Relaxed surfaces of NaCaOF (P4/mmm)

Miller indices refer to the conventional cell with roughly a = 3.3 Å, c = 4.8 Å. A slab's termination, or an adsorbate's site, needn't be the most stable one. Unless it was free, the lattice is the bulk crystal's, which may come from another functional.

A (001) slab (3 Ca, 3 F, 3 Na and 3 O atoms), relaxed in r2SCAN with the first 4 atoms held:
12
Lattice="3.3208 0 0 0 3.3208 0 0 0 26.9369" pbc="T T F"
Na 0 0 12.277
F 1.66 1.66 12.277
O 0 0 14.66
Ca 1.66 1.66 14.66
Na 0 0 7.549
F 1.66 1.66 7.512
O 0 0 9.893
Ca 1.66 1.66 9.89
Na 0 0 17.041
F 1.66 1.66 17.048
O 0 0 19.397
Ca 1.66 1.66 19.419

A (110) slab (7 Ca, 7 F, 7 Na and 7 O atoms), relaxed in r2SCAN:
28
Lattice="4.6963 0 0 0 4.7668 0 0 0 29.1088" pbc="T T F"
Na 0 0 7.448
F 2.348 0 7.489
O 0 2.383 7.572
Ca 2.348 2.383 7.576
Na 2.348 0 9.847
O 2.348 2.383 9.838
F 0 0 9.877
Ca 0 2.383 9.859
Na 0 0 12.205
F 2.348 0 12.201
O 0 2.383 12.214
Ca 2.348 2.383 12.208
F 0 0 14.554
Na 2.348 0 14.554
Ca 0 2.383 14.554
O 2.348 2.383 14.554
Na 0 0 16.903
F 2.348 0 16.907
O 0 2.383 16.895
Ca 2.348 2.383 16.901
F 0 0 19.232
Na 2.348 0 19.262
Ca 0 2.383 19.25
O 2.348 2.383 19.271
O 0 2.383 21.537
Ca 2.348 2.383 21.533
F 2.348 0 21.62
Na 0 0 21.661
